Relaxed surfaces of Hf2Ta2Rh (I4/mmm)

Miller indices refer to the conventional cell with roughly a = 3.3 Å, c = 16.7 Å. A slab's termination, or an adsorbate's site, needn't be the most stable one. Unless it was free, the lattice is the bulk crystal's, which may come from another functional.

A (110) slab with Hf8Rh2 beyond the crystal's formula (16 Hf, 6 Rh and 8 Ta atoms), relaxed in r2SCAN:
30
Lattice="4.6847 0 0 -2.3424 8.3426 0 0 0 26.7119" pbc="T T F"
Hf 0 3.416 7.341
Hf 2.342 4.927 7.341
Hf 2.342 1.546 7.581
Hf 0 6.797 7.581
Rh 0 0 7.733
Rh 2.342 0 9.832
Ta 2.342 3.414 9.814
Ta 0 4.929 9.814
Hf 0 1.622 9.863
Hf 2.342 6.72 9.863
Rh 0 0 12.201
Hf 2.342 1.618 12.192
Ta 0 3.417 12.19
Ta 2.342 4.925 12.19
Hf 0 6.725 12.192
Rh 2.342 0 14.51
Hf 0 1.618 14.52
Ta 2.342 3.417 14.522
Ta 0 4.925 14.522
Hf 2.342 6.725 14.52
Hf 2.342 1.622 16.849
Hf 0 6.72 16.849
Rh 0 0 16.88
Ta 0 3.414 16.898
Ta 2.342 4.929 16.898
Rh 2.342 0 18.979
Hf 0 1.546 19.13
Hf 2.342 6.797 19.13
Hf 2.342 3.416 19.371
Hf 0 4.927 19.371

A (110) slab with Hf12Rh3 beyond the crystal's formula (26 Hf, 10 Rh and 14 Ta atoms), relaxed in r2SCAN:
50
Lattice="4.6847 0 0 0 16.6852 0 0 0 24.3695" pbc="T T F"
Hf 2.342 4.945 7.27
Hf 0 13.154 7.299
Hf 0 3.427 7.364
Hf 2.342 1.531 7.559
Hf 0 6.841 7.585
Hf 0 9.979 7.55
Ta 2.342 11.799 7.592
Hf 2.342 15.104 7.591
Rh 2.342 8.35 7.726
Rh 0 16.638 7.726
Hf 0 1.616 9.838
Ta 2.342 3.426 9.779
Ta 0 4.937 9.821
Hf 2.342 6.736 9.839
Rh 0 8.365 9.832
Rh 2.342 16.671 9.824
Hf 2.342 9.971 9.87
Ta 0 11.771 9.883
Ta 2.342 13.271 9.854
Hf 0 15.063 9.869
Ta 0 3.416 12.139
Rh 0 0 12.185
Hf 2.342 1.62 12.165
Ta 2.342 4.93 12.156
Hf 0 6.73 12.161
Rh 2.342 8.343 12.185
Hf 0 9.956 12.209
Ta 2.342 11.755 12.213
Ta 0 13.27 12.231
Hf 2.342 15.066 12.205
Rh 2.342 0.014 14.546
Hf 0 1.622 14.5
Ta 2.342 3.414 14.516
Ta 0 4.915 14.486
Hf 2.342 6.714 14.499
Rh 0 8.321 14.537
Hf 2.342 9.949 14.53
Ta 0 11.748 14.548
Hf 0 15.069 14.532
Ta 2.342 13.259 14.59
Rh 0 0.047 16.643
Rh 2.342 8.335 16.643
Hf 2.342 1.581 16.778
Ta 2.342 4.887 16.777
Hf 0 6.706 16.819
Hf 0 9.844 16.785
Hf 2.342 15.155 16.811
Hf 0 13.258 17.005
Hf 0 3.531 17.07
Hf 2.342 11.74 17.099

A (110) slab with Hf4Rh beyond the crystal's formula (14 Hf, 6 Rh and 10 Ta atoms), relaxed in r2SCAN:
30
Lattice="4.6847 0 0 -2.3424 8.3426 0 0 0 26.7119" pbc="T T F"
Hf 2.342 4.854 7.316
Hf 2.342 1.621 7.527
Ta 0 3.411 7.613
Hf 0 6.831 7.585
Rh 2.342 8.314 7.724
Rh 2.342 0.004 9.82
Ta 2.342 3.413 9.821
Ta 0 4.942 9.806
Hf 2.342 6.728 9.848
Hf 0 1.61 9.866
Hf 2.342 1.61 12.199
Ta 0 3.414 12.197
Ta 2.342 4.927 12.199
Hf 0 6.72 12.182
Rh -2.342 8.342 12.198
Rh 2.342 0.001 14.513
Hf 0 1.623 14.529
Ta 2.342 3.416 14.513
Ta 0 4.929 14.515
Hf 2.342 6.733 14.513
Hf 0 6.733 16.846
Hf 2.342 1.614 16.864
Ta 0 3.401 16.906
Ta 2.342 4.93 16.891
Rh 2.342 8.338 16.892
Rh 2.342 0.028 18.988
Hf 0 1.511 19.127
Ta 0 4.932 19.099
Hf 2.342 6.722 19.185
Hf 2.342 3.489 19.396

A (110) slab with Hf4Rh beyond the crystal's formula (22 Hf, 10 Rh and 18 Ta atoms), relaxed in r2SCAN:
50
Lattice="8.6652 0 0 2.5327 9.0207 0 0 0 24.3695" pbc="T T F"
Hf 6.558 5.471 7.304
Hf 2.164 1.843 7.53
Hf 3.472 6.308 7.543
Ta 5.332 0.924 7.565
Hf 7.769 2.627 7.562
Ta 4.599 3.504 7.574
Hf 9.101 7.236 7.556
Ta 5.867 8.153 7.592
Rh 0.008 0.002 7.714
Rh 9.896 4.515 7.704
Ta 3.907 1.339 9.835
Rh 0.633 2.256 9.812
Ta 6.02 3.176 9.838
Hf 2.827 4.076 9.837
Hf 8.386 4.944 9.826
Rh 1.909 6.762 9.8
Ta 7.29 7.684 9.831
Hf 7.114 0.436 9.867
Ta 5.212 5.831 9.862
Hf 4.088 8.58 9.855
Ta 5.378 0.915 12.209
Hf 2.187 1.818 12.183
Hf 7.744 2.692 12.187
Ta 4.554 3.595 12.16
Rh 9.926 4.512 12.17
Ta 6.648 5.441 12.185
Hf 3.451 6.331 12.199
Hf 9.013 7.2 12.171
Ta 5.817 8.09 12.184
Rh 2.538 9.019 12.199
Hf 7.105 0.435 14.532
Ta 3.912 1.334 14.531
Ta 6.025 3.171 14.534
Hf 2.817 4.074 14.502
Hf 8.376 4.951 14.515
Ta 5.174 5.847 14.539
Ta 7.252 7.7 14.508
Hf 4.078 8.587 14.543
Rh 0.634 2.254 14.558
Rh 10.555 6.769 14.57
Rh 9.924 4.508 16.656
Rh 2.568 9.016 16.666
Ta 5.333 1.007 16.796
Hf 2.162 1.883 16.808
Hf 7.768 2.667 16.839
Ta 4.599 3.587 16.805
Ta 6.597 5.378 16.778
Hf 3.363 6.295 16.814
Hf 8.992 7.223 16.826
Hf 5.907 8.06 17.066

A (110) slab (12 Hf, 6 Rh and 12 Ta atoms), relaxed in r2SCAN:
30
Lattice="4.6847 0 0 -2.3424 8.3426 0 0 0 26.7119" pbc="T T F"
Hf 2.342 1.59 7.535
Hf 0 6.753 7.535
Ta 0 3.478 7.58
Ta 2.342 4.865 7.58
Rh 0 0 7.714
Rh 2.342 0 9.795
Hf 0 1.611 9.844
Ta 2.342 3.401 9.83
Ta 0 4.941 9.83
Hf 2.342 6.731 9.844
Rh 0 0 12.196
Hf 2.342 1.61 12.188
Ta 0 3.412 12.204
Ta 2.342 4.93 12.204
Hf 0 6.733 12.188
Rh 2.342 0 14.516
Hf 0 1.61 14.524
Ta 2.342 3.412 14.508
Ta 0 4.93 14.508
Hf 2.342 6.733 14.524
Rh 0 0 16.917
Hf 2.342 1.611 16.868
Ta 0 3.401 16.882
Ta 2.342 4.941 16.882
Hf 0 6.731 16.868
Rh 2.342 0 18.998
Ta 2.342 3.478 19.132
Ta 0 4.865 19.132
Hf 0 1.59 19.177
Hf 2.342 6.753 19.177

A (110) slab with Hf2Rh3 beyond the crystal's formula (20 Hf, 12 Rh and 18 Ta atoms), relaxed in r2SCAN:
50
Lattice="4.6847 0 0 0 16.6852 0 0 0 24.3695" pbc="T T F"
Hf 0 6.746 7.532
Hf 0 9.929 7.53
Hf 2.342 15.076 7.52
Hf 2.342 1.538 7.573
Ta 2.342 11.826 7.562
Ta 0 13.214 7.586
Rh 0 0.001 7.699
Ta 0 3.662 7.691
Rh 2.342 8.354 7.712
Rh 2.342 5.067 7.756
Rh 2.342 0.016 9.796
Hf 0 1.634 9.817
Ta 2.342 3.419 9.794
Rh 0 8.332 9.782
Hf 2.342 9.97 9.839
Ta 2.342 13.283 9.823
Hf 0 15.084 9.848
Ta 0 5.004 9.92
Hf 2.342 6.771 9.858
Ta 0 11.759 9.86
Rh 0 0 12.185
Hf 2.342 1.61 12.17
Ta 0 3.394 12.169
Ta 2.342 4.917 12.173
Hf 0 6.736 12.206
Rh 2.342 8.343 12.185
Hf 0 9.949 12.163
Ta 2.342 11.768 12.197
Ta 0 13.291 12.201
Hf 2.342 15.075 12.2
Ta 0 11.681 14.449
Hf 0 1.601 14.522
Ta 2.342 3.402 14.546
Ta 0 4.927 14.509
Hf 2.342 6.715 14.53
Hf 2.342 9.914 14.511
Rh 0 8.353 14.588
Ta 2.342 13.266 14.575
Hf 0 15.051 14.552
Rh 2.342 16.669 14.574
Rh 2.342 11.618 16.613
Rh 0 -0.001 16.671
Rh 2.342 8.332 16.657
Ta 0 13.024 16.678
Hf 2.342 1.609 16.849
Ta 0 3.471 16.783
Ta 2.342 4.859 16.807
Hf 0 6.756 16.839
Hf 0 9.939 16.838
Hf 2.342 15.147 16.796

A (110) slab with Hf2Rh3 beyond the crystal's formula (12 Hf, 8 Rh and 10 Ta atoms), relaxed in r2SCAN:
30
Lattice="4.6847 0 0 -2.3424 8.3426 0 0 0 26.7119" pbc="T T F"
Hf 0 6.717 7.531
Hf 2.342 1.526 7.575
Ta 0 3.652 7.69
Rh 2.342 8.334 7.702
Rh 2.342 5.067 7.754
Hf 0 1.641 9.816
Ta 2.342 3.415 9.786
Rh 0 8.339 9.793
Ta 0 4.998 9.921
Hf 2.342 6.777 9.853
Rh 0 0.002 12.165
Hf 2.342 1.622 12.183
Ta 0 3.407 12.179
Ta 2.342 4.922 12.163
Hf 0 6.745 12.227
Hf 0 1.597 14.485
Ta 2.342 3.421 14.549
Ta 0 4.936 14.533
Hf 2.342 6.721 14.528
Rh 0 8.341 14.547
Ta 0 3.345 16.791
Rh 0 0.004 16.919
Hf 2.342 1.566 16.859
Ta 2.342 4.928 16.926
Hf 0 6.701 16.896
Rh 2.342 0.008 19.01
Rh 2.342 3.276 18.958
Ta 0 4.691 19.022
Hf 2.342 6.817 19.137
Hf 0 1.626 19.181

A (110) slab with Hf4Ta4 beyond the crystal's formula (20 Hf, 8 Rh and 20 Ta atoms), relaxed in r2SCAN:
48
Lattice="8.6652 0 0 2.5327 9.0207 0 0 0 24.3695" pbc="T T F"
Ta 5.31 0.921 7.588
Hf 2.183 1.747 7.598
Hf 7.682 2.616 7.591
Ta 4.65 3.551 7.557
Ta 6.548 5.47 7.557
Hf 3.515 6.404 7.591
Hf 9.015 7.274 7.598
Ta 5.888 8.1 7.588
Rh 0 0 7.703
Rh 9.297 2.274 9.799
Hf 2.814 4.078 9.792
Hf 8.384 4.943 9.792
Rh 1.901 6.746 9.799
Hf 7.111 0.434 9.874
Ta 3.898 1.341 9.872
Ta 6.024 3.175 9.858
Ta 5.174 5.845 9.858
Ta 7.3 7.68 9.872
Hf 4.087 8.586 9.874
Rh 0 0 12.203
Ta 5.391 0.92 12.209
Hf 2.179 1.822 12.19
Hf 7.753 2.689 12.179
Ta 4.541 3.59 12.161
Rh 1.266 4.51 12.166
Ta 6.657 5.431 12.161
Hf 3.445 6.332 12.179
Hf 9.019 7.199 12.19
Ta 5.807 8.1 12.209
Ta 3.907 1.335 14.512
Ta 6.033 3.169 14.497
Hf 2.82 4.076 14.496
Hf 8.378 4.945 14.496
Ta 5.165 5.851 14.497
Ta 7.291 7.686 14.512
Hf 7.117 0.432 14.577
Rh 0.634 2.236 14.57
Rh 10.564 6.785 14.57
Hf 4.081 8.588 14.577
Rh 1.266 4.51 16.666
Ta 5.281 0.96 16.812
Hf 2.249 1.894 16.779
Hf 7.748 2.763 16.771
Ta 4.622 3.589 16.781
Ta 6.576 5.431 16.781
Hf 3.45 6.257 16.771
Hf 8.949 7.127 16.779
Ta 5.917 8.061 16.812

A (110) slab with Hf4Ta4 beyond the crystal's formula (20 Hf, 8 Rh and 20 Ta atoms), relaxed in r2SCAN:
48
Lattice="4.6847 0 0 0 16.6852 0 0 0 26.7119" pbc="T T F"
Ta 0 3.494 7.663
Ta 2.342 4.849 7.663
Hf 2.342 1.638 7.765
Hf 0 6.705 7.765
Hf 2.342 9.903 9.788
Hf 0 15.125 9.788
Rh 2.342 0.069 9.924
Hf 0 1.633 9.9
Hf 2.342 6.71 9.9
Rh 0 8.274 9.924
Ta 0 11.801 9.856
Ta 2.342 13.227 9.856
Ta 2.342 3.405 9.956
Ta 0 4.938 9.956
Hf 0 9.962 12.097
Ta 2.342 11.749 12.099
Ta 0 13.279 12.099
Hf 2.342 15.066 12.097
Rh 2.342 8.39 12.16
Rh 0 16.637 12.16
Hf 2.342 1.604 12.267
Ta 0 3.401 12.264
Ta 2.342 4.942 12.264
Hf 0 6.739 12.267
Hf 2.342 9.947 14.445
Ta 0 11.743 14.448
Ta 2.342 13.285 14.448
Hf 0 15.081 14.445
Rh 2.342 0.048 14.552
Hf 0 1.619 14.615
Ta 2.342 3.407 14.613
Ta 0 4.936 14.613
Hf 2.342 6.723 14.615
Rh 0 8.295 14.552
Rh 2.342 8.411 16.788
Hf 0 9.975 16.812
Ta 2.342 11.747 16.756
Ta 0 13.28 16.756
Hf 2.342 15.053 16.812
Rh 0 16.617 16.788
Hf 2.342 1.56 16.924
Ta 0 3.458 16.856
Ta 2.342 4.885 16.856
Hf 0 6.783 16.924
Hf 2.342 9.98 18.947
Hf 0 15.048 18.947
Ta 0 11.837 19.049
Ta 2.342 13.191 19.049

A (110) slab with Hf6Ta4 beyond the crystal's formula (22 Hf, 8 Rh and 20 Ta atoms), relaxed in r2SCAN:
50
Lattice="8.6652 0 0 2.5327 9.0207 0 0 0 24.3695" pbc="T T F"
Hf 1.266 4.51 7.124
Hf 2.177 1.702 7.53
Hf 7.719 2.581 7.537
Hf 3.479 6.439 7.537
Hf 9.021 7.319 7.53
Ta 5.251 0.978 7.551
Ta 4.444 3.648 7.569
Ta 6.754 5.372 7.569
Ta 5.947 8.043 7.551
Rh 0 0 7.744
Ta 3.902 1.338 9.849
Rh 9.313 2.319 9.782
Ta 5.989 3.187 9.812
Hf 2.808 4.088 9.848
Hf 8.39 4.932 9.848
Ta 5.209 5.833 9.812
Rh 1.885 6.702 9.782
Ta 7.296 7.683 9.849
Hf 7.101 0.45 9.863
Hf 4.097 8.571 9.863
Rh 0 0 12.114
Ta 5.37 0.927 12.184
Hf 2.181 1.82 12.186
Hf 7.75 2.691 12.184
Ta 4.562 3.584 12.186
Ta 6.636 5.437 12.186
Hf 3.448 6.33 12.184
Hf 9.017 7.201 12.186
Ta 5.828 8.094 12.184
Rh 1.266 4.51 12.255
Hf 7.124 0.422 14.522
Ta 6.03 3.173 14.52
Hf 2.831 4.06 14.507
Hf 8.367 4.96 14.507
Ta 5.168 5.848 14.52
Hf 4.074 8.599 14.522
Ta 3.943 1.323 14.557
Rh 0.619 2.192 14.588
Rh 10.579 6.829 14.588
Ta 7.255 7.698 14.557
Rh 1.266 4.51 16.626
Ta 5.487 0.862 16.801
Hf 2.213 1.929 16.832
Hf 7.755 2.809 16.84
Ta 4.681 3.532 16.818
Ta 6.517 5.488 16.818
Hf 3.443 6.212 16.84
Hf 8.985 7.092 16.832
Ta 5.711 8.159 16.801
Hf 0 0 17.245

A (110) slab with Hf6Rh9 beyond the crystal's formula (20 Hf, 16 Rh and 14 Ta atoms), relaxed in r2SCAN:
50
Lattice="4.6847 0 0 0 16.6852 0 0 0 24.3695" pbc="T T F"
Hf 0 9.644 7.538
Hf 2.342 15.208 7.499
Hf 2.342 1.815 7.598
Hf 0 6.399 7.58
Ta 2.342 12.024 7.636
Rh 0 0.098 7.71
Rh 2.342 8.166 7.695
Rh 0 13.499 7.685
Rh 0 3.328 7.978
Rh 2.342 4.998 7.966
Ta 0 11.746 9.631
Hf 2.342 9.944 9.718
Rh 2.342 0.072 9.757
Rh 0 8.288 9.779
Ta 2.342 13.371 9.829
Hf 0 15.131 9.791
Hf 0 1.616 9.904
Hf 2.342 6.745 9.927
Ta 2.342 3.444 10.017
Ta 0 4.948 10.015
Hf 0 9.937 12.055
Ta 2.342 11.719 12.067
Ta 0 13.252 12.095
Hf 2.342 15.092 12.125
Rh 0 0 12.185
Hf 2.342 1.594 12.244
Rh 2.342 8.343 12.185
Ta 0 3.434 12.275
Ta 2.342 4.966 12.302
Hf 0 6.748 12.315
Hf 2.342 9.94 14.442
Ta 0 11.737 14.355
Ta 2.342 13.241 14.353
Ta 2.342 3.314 14.541
Hf 0 15.069 14.465
Hf 0 1.554 14.578
Rh 0 8.397 14.591
Rh 2.342 16.613 14.613
Ta 0 4.939 14.739
Hf 2.342 6.741 14.651
Rh 2.342 11.688 16.404
Rh 0 13.358 16.392
Rh 0 3.186 16.684
Ta 2.342 4.662 16.734
Rh 2.342 8.52 16.674
Rh 0 16.588 16.66
Hf 0 7.041 16.831
Hf 0 10.287 16.789
Hf 2.342 14.87 16.772
Hf 2.342 1.477 16.871

A (110) slab with Hf4Rh6 beyond the crystal's formula (12 Hf, 10 Rh and 8 Ta atoms), relaxed in r2SCAN:
30
Lattice="4.6847 0 0 -2.3424 8.3426 0 0 0 26.7119" pbc="T T F"
Hf 2.342 1.659 7.571
Hf 0 6.684 7.571
Rh 0 0 7.703
Rh 0 3.261 7.897
Rh 2.342 5.082 7.897
Rh 2.342 0 9.728
Hf 0 1.587 9.844
Hf 2.342 6.755 9.844
Ta 2.342 3.415 9.886
Ta 0 4.928 9.886
Rh 0 0 12.178
Hf 2.342 1.603 12.21
Ta 0 3.408 12.165
Ta 2.342 4.934 12.165
Hf 0 6.74 12.21
Rh 2.342 0 14.534
Hf 0 1.603 14.502
Ta 2.342 3.408 14.546
Ta 0 4.934 14.546
Hf 2.342 6.74 14.502
Ta 0 3.415 16.826
Ta 2.342 4.928 16.826
Hf 2.342 1.587 16.868
Hf 0 6.755 16.868
Rh 0 0 16.984
Rh 2.342 3.261 18.815
Rh 0 5.082 18.815
Rh 2.342 0 19.008
Hf 0 1.659 19.141
Hf 2.342 6.684 19.141
